Relaxed surfaces of Pt2S2GeAs (P21)

Miller indices refer to the conventional cell with roughly a = 5.9 Å, b = 5.9 Å, c = 6.0 Å, beta = 89.5°. A slab's termination, or an adsorbate's site, needn't be the most stable one. Unless it was free, the lattice is the bulk crystal's, which may come from another functional.

A (001) slab (4 As, 4 Ge, 8 Pt and 8 S atoms), relaxed in r2SCAN:
24
Lattice="5.9343 0 0 0 5.927 0 0 0 24.5501" pbc="T T F"
S 0.674 2.159 7.188
S 2.197 5.134 7.159
Pt 2.872 2.914 7.903
Pt 0.01 5.859 7.89
Ge 3.603 0.603 8.38
As 5.228 3.587 8.378
As 0.687 0.745 10.107
Ge 2.283 3.741 10.146
Pt 2.96 0.091 10.785
Pt 0.006 3.038 10.767
S 3.627 2.371 11.431
S 5.285 5.362 11.488
S 0.649 2.398 13.062
S 2.308 5.334 13.119
Pt 5.928 0.075 13.783
Pt 2.974 3.054 13.765
Ge 3.651 0.777 14.404
As 5.247 3.708 14.443
As 0.707 0.623 16.172
Ge 2.332 3.566 16.17
Pt 3.062 5.878 16.648
Pt 5.925 2.896 16.66
S 3.737 2.17 17.391
S 5.26 5.123 17.362

A (001) slab with H added as an adsorbate (4 As, 4 Ge, 1 H, 8 Pt and 8 S atoms), relaxed in r2SCAN with the first 16 atoms held:
25
Lattice="0 5.927 0 -5.9343 0 0 0 0 24.5501" pbc="T T F"
S -5.26 2.159 5.938
S -3.737 5.134 5.909
Pt -5.925 5.859 6.64
Pt -3.062 2.914 6.653
Ge -2.332 0.603 7.13
As -0.707 3.587 7.128
As -5.247 0.745 8.857
Ge -3.651 3.741 8.896
Pt -2.974 0.091 9.535
Pt -5.928 3.038 9.517
S -2.308 2.371 10.181
S -0.649 5.362 10.238
S -5.285 2.398 11.812
S -3.627 5.334 11.869
Pt -0.006 0.075 12.533
Pt -2.96 3.054 12.515
Ge -2.287 0.778 13.16
As -0.692 3.703 13.183
As -5.221 0.655 14.9
Ge -3.569 3.631 14.919
Pt -2.876 0.015 15.411
Pt -5.902 2.968 15.454
S -0.675 5.216 16.145
S -2.229 2.241 16.159
H -5.36 2.634 16.902

A (001) slab with S added as an adsorbate (4 As, 4 Ge, 8 Pt and 9 S atoms), relaxed in r2SCAN with the first 16 atoms held:
25
Lattice="0 5.927 0 -5.9343 0 0 0 0 24.5501" pbc="T T F"
S -5.26 2.159 5.938
S -3.737 5.134 5.909
Pt -5.925 5.859 6.64
Pt -3.062 2.914 6.653
Ge -2.332 0.603 7.13
As -0.707 3.587 7.128
As -5.247 0.745 8.857
Ge -3.651 3.741 8.896
Pt -2.974 0.091 9.535
Pt -5.928 3.038 9.517
S -2.308 2.371 10.181
S -0.649 5.362 10.238
S -5.285 2.398 11.812
S -3.627 5.334 11.869
Pt -0.006 0.075 12.533
Pt -2.96 3.054 12.515
Ge -2.257 0.774 13.159
As -0.684 3.75 13.183
Ge -3.567 3.651 14.88
As -5.163 0.707 15.199
Pt -2.82 0.023 15.411
Pt -5.93 3.022 15.365
S -2.194 2.287 16.121
S -0.71 5.164 16.185
S -5.067 1.82 17.255

A (001) slab with S added as an adsorbate (4 As, 4 Ge, 8 Pt and 9 S atoms), relaxed in r2SCAN with the first 16 atoms held:
25
Lattice="0 5.927 0 -5.9343 0 0 0 0 24.5501" pbc="T T F"
S -5.26 2.159 5.938
S -3.737 5.134 5.909
Pt -5.925 5.859 6.64
Pt -3.062 2.914 6.653
Ge -2.332 0.603 7.13
As -0.707 3.587 7.128
As -5.247 0.745 8.857
Ge -3.651 3.741 8.896
Pt -2.974 0.091 9.535
Pt -5.928 3.038 9.517
S -2.308 2.371 10.181
S -0.649 5.362 10.238
S -5.285 2.398 11.812
S -3.627 5.334 11.869
Pt -0.006 0.075 12.533
Pt -2.96 3.054 12.515
Ge -2.299 0.773 13.197
As -0.692 3.716 13.193
Ge -3.519 3.744 14.827
As -5.323 0.739 14.869
Pt -5.856 3.12 15.41
Pt -2.995 0.101 15.464
S -0.781 5.344 16.155
S -2.81 2.264 16.551
S -4.663 2.747 17.422

A (001) slab with S added as an adsorbate (4 As, 4 Ge, 8 Pt and 9 S atoms), relaxed in r2SCAN with the first 16 atoms held:
25
Lattice="0 5.927 0 -5.9343 0 0 0 0 24.5501" pbc="T T F"
S -5.26 2.159 5.938
S -3.737 5.134 5.909
Pt -5.925 5.859 6.64
Pt -3.062 2.914 6.653
Ge -2.332 0.603 7.13
As -0.707 3.587 7.128
As -5.247 0.745 8.857
Ge -3.651 3.741 8.896
Pt -2.974 0.091 9.535
Pt -5.928 3.038 9.517
S -2.308 2.371 10.181
S -0.649 5.362 10.238
S -5.285 2.398 11.812
S -3.627 5.334 11.869
Pt -0.006 0.075 12.533
Pt -2.96 3.054 12.515
Ge -2.288 0.747 13.166
As -0.685 3.711 13.199
As -5.228 0.655 14.915
Ge -3.646 3.678 14.88
Pt -2.875 0.01 15.427
Pt -5.91 2.951 15.473
S -2.183 2.214 16.125
S -0.614 5.18 16.174
S -3.016 1.248 17.693

A (001) slab (4 As, 4 Ge, 8 Pt and 8 S atoms), relaxed in HSE06+D4 with the first 16 atoms held:
24
Lattice="0 5.927 0 -5.9343 0 0 0 0 24.5501" pbc="T T F"
S -5.26 2.159 5.938
S -3.737 5.134 5.909
Pt -5.925 5.859 6.64
Pt -3.062 2.914 6.653
Ge -2.332 0.603 7.13
As -0.707 3.587 7.128
As -5.247 0.745 8.857
Ge -3.651 3.741 8.896
Pt -2.974 0.091 9.535
Pt -5.928 3.038 9.517
S -2.308 2.371 10.181
S -0.649 5.362 10.238
S -5.285 2.398 11.812
S -3.627 5.334 11.869
Pt -0.006 0.075 12.533
Pt -2.96 3.054 12.515
Ge -2.275 0.785 13.126
As -0.688 3.706 13.174
As -5.218 0.59 14.878
Ge -3.602 3.531 14.888
Pt -2.86 5.839 15.346
Pt -5.929 2.852 15.368
S -2.167 2.113 16.042
S -0.667 5.084 16.035

A (001) slab with H added as an adsorbate (4 As, 4 Ge, 1 H, 8 Pt and 8 S atoms, net moment 1 μB), relaxed in HSE06+D4 with the first 16 atoms held:
25
Lattice="0 5.927 0 -5.9343 0 0 0 0 24.5501" pbc="T T F"
S -5.26 2.159 5.938
S -3.737 5.134 5.909
Pt -5.925 5.859 6.64
Pt -3.062 2.914 6.653
Ge -2.332 0.603 7.13
As -0.707 3.587 7.128
As -5.247 0.745 8.857
Ge -3.651 3.741 8.896
Pt -2.974 0.091 9.535
Pt -5.928 3.038 9.517
S -2.308 2.371 10.181
S -0.649 5.362 10.238
S -5.285 2.398 11.812
S -3.627 5.334 11.869
Pt -0.006 0.075 12.533
Pt -2.96 3.054 12.515
Ge -2.289 0.783 13.141
As -0.697 3.702 13.156
As -5.235 0.632 14.86
Ge -3.581 3.609 14.885
Pt -5.918 2.945 15.401
Pt -2.889 5.916 15.373
S -2.229 2.21 16.091
S -0.696 5.186 16.078
H -5.373 2.61 16.845

A (001) slab with S added as an adsorbate (4 As, 4 Ge, 8 Pt and 9 S atoms), relaxed in HSE06+D4 with the first 16 atoms held:
25
Lattice="0 5.927 0 -5.9343 0 0 0 0 24.5501" pbc="T T F"
S -5.26 2.159 5.938
S -3.737 5.134 5.909
Pt -5.925 5.859 6.64
Pt -3.062 2.914 6.653
Ge -2.332 0.603 7.13
As -0.707 3.587 7.128
As -5.247 0.745 8.857
Ge -3.651 3.741 8.896
Pt -2.974 0.091 9.535
Pt -5.928 3.038 9.517
S -2.308 2.371 10.181
S -0.649 5.362 10.238
S -5.285 2.398 11.812
S -3.627 5.334 11.869
Pt -0.006 0.075 12.533
Pt -2.96 3.054 12.515
Ge -2.251 0.781 13.127
As -0.686 3.748 13.151
Ge -3.571 3.622 14.851
As -5.16 0.674 15.137
Pt -5.924 2.982 15.303
Pt -2.821 5.918 15.357
S -2.169 2.235 16.019
S -0.706 5.13 16.095
S -5.052 1.776 17.168
